Relaxed surfaces of Na6ZnH4S4O18 (P-1)

Miller indices refer to the conventional cell with roughly a = 6.1 Å, b = 6.9 Å, c = 10.3 Å, alpha = 109.6°, beta = 92.6°, gamma = 105.2°. A slab's termination, or an adsorbate's site, needn't be the most stable one. Unless it was free, the lattice is the bulk crystal's, which may come from another functional.

A (01-1) slab (8 H, 12 Na, 36 O, 8 S and 2 Zn atoms), relaxed in r2SCAN+rVV10:
66
Lattice="5.975 0 0 2.2152 9.8092 0 0 0 26.1038" pbc="T T F"
O 6.443 5.626 7.394
H 6.79 7.198 7.555
H 6.733 8.838 7.622
O 4.035 5.241 7.653
O 3.556 9.774 7.747
O 3.696 0.603 7.904
O 7.131 8.025 8
S 5.349 5.239 8.314
Na 2.166 3.99 8.351
Na 3.389 7.492 8.428
S 2.419 0.436 8.626
Na 5.625 1.57 8.701
O 5.677 3.915 8.889
O 2.015 1.718 9.255
O 5.271 6.243 9.441
O 4.826 9.203 9.712
Zn 6.46 7.919 9.932
O 2.193 6.664 10.29
O 2.731 4.305 10.564
O 7.731 9.483 10.621
O 4.872 1.985 10.89
Na 5.091 4.268 11.225
S 2.353 5.54 11.276
Na 2.507 2.091 11.544
S 5.264 0.768 11.623
O 5.807 7.689 11.835
Na 3.547 8.355 11.788
O 7.037 5.338 11.984
H 6.246 6.864 12.142
O 3.402 5.909 12.239
H 6.175 8.453 12.332
O 0.548 0.968 12.373
O 4.158 0.379 12.529
O 4.892 3.658 13.575
O 2.527 3.07 13.731
H 5.09 5.393 13.772
O 1.888 7.938 13.864
H 5.019 6.982 13.962
O 4.228 8.508 14.119
Na 1.743 5.491 14.316
O 5.459 6.157 14.268
S 3.786 3.269 14.481
Na 0.568 1.946 14.56
S 2.938 8.307 14.828
Na 6.174 9.579 14.878
O 4.178 2.052 15.214
O 3.534 4.363 15.483
O 2.559 9.542 15.54
O 3.097 7.183 15.814
Zn 4.805 5.927 16.172
O 6.44 4.643 16.392
O 5.995 7.603 16.663
O 1.06 2.319 16.849
O 3.373 0.122 17.215
Na 3.425 2.467 17.403
S 6.631 3.602 17.478
Na 1.901 6.355 17.676
Na 0.909 0.047 17.753
S 5.917 8.607 17.79
O 4.134 5.822 18.104
O 5.354 3.435 18.2
O 1.734 4.072 18.357
H 4.532 5.009 18.482
H 4.475 6.648 18.549
O 7.231 8.605 18.451
O 4.822 8.221 18.71

A (010) slab (8 H, 12 Na, 36 O, 8 S and 2 Zn atoms), relaxed in r2SCAN+rVV10:
66
Lattice="5.975 0 0 0.5101 10.0158 0 0 0 27.4295" pbc="T T F"
O 3.736 3.066 7.575
Na 5.724 4.145 7.655
O 1.399 2.43 7.81
O 2.026 4.746 8.042
H 4.51 1.617 8.257
S 2.457 3.355 8.254
O 4.948 1.189 9.024
O 4.928 5.876 8.972
H 4.613 0.267 9.184
Na 2.609 6.421 9.555
Na 1.183 1.047 9.718
O 2.646 3.129 9.745
O 4.837 8.931 10.083
O 5.569 3.917 10.246
S 5.314 5.406 10.306
O 2.455 8.63 10.493
Zn 4.278 2.281 10.655
O 0.592 6.028 10.787
S 3.722 9.197 11.017
O 3.004 0.663 11.159
O 4.205 5.676 11.261
O 5.925 1.432 11.68
Na 1.385 3.796 11.837
Na 0.504 8.145 11.849
H 4.02 4.193 12.202
O 3.638 3.294 12.305
O 4.059 8.644 12.341
H 4.077 2.845 13.06
S 0.152 1.213 13.154
O 1.068 9.832 13.391
Na 3.948 6.637 13.472
O 1.202 2.131 13.627
O 1.986 5.376 13.574
O 5.633 4.749 13.802
O 4.849 1.504 13.856
Na 2.887 0.242 13.957
O 6.277 7.064 14.039
S 0.708 5.667 14.276
H 2.758 4.035 14.369
O 3.197 3.586 15.124
O 3.286 8.252 15.089
H 2.815 2.686 15.228
Na 5.45 3.084 15.592
Na 0.866 8.751 15.58
O 0.91 5.448 15.749
O 2.63 1.203 16.168
O 3.831 6.217 16.271
S 3.623 7.699 16.412
O 0.268 0.851 16.642
Zn 2.557 4.598 16.774
O 4.89 8.266 16.936
S 1.521 1.474 17.124
O 1.266 2.962 17.183
O 2.508 7.964 17.347
O 4.188 3.75 17.685
Na 5.652 5.832 17.711
Na 4.226 0.459 17.875
H 2.222 6.613 18.246
O 1.887 5.691 18.405
O 1.907 1.004 18.457
S 4.378 3.525 19.175
H 2.325 5.262 19.173
O 4.809 2.134 19.387
O 5.436 4.45 19.62
Na 1.111 2.735 19.774
O 3.099 3.814 19.855

A (01-2) slab (12 H, 18 Na, 54 O, 12 S and 3 Zn atoms), relaxed in r2SCAN+rVV10:
99
Lattice="5.975 0 0 -2.0548 13.2592 0 0 0 30.9007" pbc="T T F"
O 2.032 7.979 7.597
Na 3.679 6.293 7.743
O -0.359 7.498 7.662
O 1.305 5.778 8.221
S 0.951 7.206 8.264
H 2.436 9.283 8.461
O 2.813 9.8 9.228
H 2.411 10.693 9.297
Na -0.953 9.152 9.413
O 4.367 5.317 9.683
O 0.865 7.641 9.71
O -0.714 11.453 9.846
Na 0.69 4.947 10.344
O 1.636 11.95 10.278
O 3.808 7.497 10.589
S 0.364 11.457 10.845
S 3.98 6.03 10.905
Zn 2.148 8.772 10.894
O 0.553 10.037 11.328
O 2.694 5.518 11.445
Na 3.584 12.365 11.42
O 5.034 5.902 11.93
O 4.16 2.718 12.033
O 0.574 3.264 12.048
O -0.04 12.296 11.997
Na 2.261 1.379 12.22
O 3.452 9.806 12.215
H 1.947 6.785 12.317
O 1.501 7.651 12.474
O -0.138 1.059 12.662
S 5.45 2.486 12.691
Na -0.756 8.233 12.714
H 0.814 4.653 13.065
H 1.898 8.077 13.264
O 2.816 11.721 13.538
Na 3.454 4.532 13.613
S 3.209 10.303 13.616
O 1.157 5.131 13.857
H 0.717 6.006 13.926
O 5.314 2.916 14.125
O 2.109 9.535 14.243
Na 0.461 11.508 14.167
O 2.8 0.664 14.324
O 3.55 6.873 14.351
O -1.501 10.128 14.36
Na 5.141 0.32 14.887
O -0.091 7.276 14.856
O 2.238 2.886 15.148
S 4.592 6.765 15.385
S 2.403 1.437 15.516
Zn 0.51 4.101 15.45
O 4.758 5.317 15.753
O 1.111 0.926 16.044
Na 1.855 7.882 16.013
O 3.446 1.329 16.55
O 0.466 11.333 16.541
O 4.195 7.538 16.577
Na -1.495 9.954 16.734
O 2.831 11.927 16.657
O 1.682 5.286 16.776
H 0.304 2.196 16.975
O -0.137 3.072 17.044
Na 3.542 3.67 17.288
S 1.731 11.159 17.285
O 2.124 9.741 17.363
H 5.097 0.126 17.637
H 0.207 3.55 17.835
S 1.546 5.717 18.209
O 1.159 7.143 18.238
Na -0.279 13.229 18.186
O 5.494 0.552 18.427
H 5.048 1.417 18.584
Na 4.734 6.824 18.68
O 1.488 11.656 18.685
O 0.446 4.938 18.853
O 2.836 5.485 18.868
O -0.995 9.166 18.903
O 1.961 2.301 18.971
O 4.301 2.685 19.455
Na 1.356 9.097 19.481
O -1.588 11.425 19.572
S 3.015 2.173 19.996
Zn 2.793 12.69 20.006
S -1.398 10.005 20.056
O 3.188 0.705 20.312
Na 0.33 3.255 20.556
O 3.304 9.512 20.622
O -0.32 10.009 21.055
O 0.155 0.562 21.191
O 2.629 2.886 21.218
Na -0.081 12.31 21.487
H 2.529 10.769 21.604
O 2.128 11.661 21.672
H 2.504 12.178 22.439
S 0.069 0.996 22.637
O -0.285 2.425 22.68
O 1.379 0.704 23.239
Na 3.316 1.909 23.158
O 4.963 0.223 23.303

A (001) slab (8 H, 12 Na, 36 O, 8 S and 2 Zn atoms), relaxed in r2SCAN+rVV10:
66
Lattice="5.975 0 0 -1.705 6.4685 0 0 0 32.849" pbc="T T F"
O 4.412 2.604 7.735
Na 2.099 3.293 7.765
O 0.134 4.279 8.306
O 1.479 1.253 8.483
Na 5.188 0.585 8.72
S 4.833 3.657 8.676
O 3.74 4.678 8.746
O 3.197 0.237 9.888
S 1.908 0.98 9.861
O 5.016 3.047 10.041
H 3.516 5.007 10.486
O 0.875 0.199 10.567
O 2.1 2.29 10.585
Na 0.826 4.505 10.796
H 3.977 0.502 11.417
O 3.124 4.783 11.36
Zn 3.77 2.909 11.732
O 4.429 1.043 12.104
H 3.567 5.326 12.052
Na 0.718 1.345 12.715
O -0.514 3.554 12.865
O 0.722 5.631 12.945
H 4.06 0.813 12.987
O 2.527 2.752 13.441
S -0.332 4.844 13.612
O 4.36 5.598 13.585
O 3.886 1.165 14.704
S 2.776 2.148 14.792
Na 2.399 5.26 14.83
O 0.066 4.563 15.004
O 1.52 1.491 15.215
O 3.168 3.217 15.727
Na -0.456 2.566 16.074
Na -0.214 6.187 16.775
O 2.136 5.536 17.122
O 5.489 0.793 17.634
O -0.737 4.189 17.845
Na 2.906 3.492 18.019
S 4.234 0.136 18.057
O 3.123 1.119 18.145
S -0.339 3.908 19.237
O 0.944 3.155 19.264
O 2.778 6.001 19.408
H 2.949 1.471 19.862
O 4.583 3.122 19.904
O -0.156 5.199 19.984
Na 0.316 0.939 20.134
O 2.58 1.241 20.745
H 1.738 3.427 20.798
Zn 1.534 5.843 21.117
H 3.032 1.782 21.432
O 2.181 3.97 21.489
Na 4.478 4.248 22.053
O 0.159 2.085 22.282
O 3.205 6.463 22.264
H 1.789 3.746 22.363
O 0.289 5.705 22.808
S 5.101 1.304 22.989
O 3.813 2.048 22.961
Na 1.821 1.699 24.129
O 1.564 4.075 24.103
S 0.471 5.096 24.173
O 5.531 1.032 24.366
O -0.804 4.474 24.543
Na 3.206 5.46 25.084
O 0.892 6.149 25.114
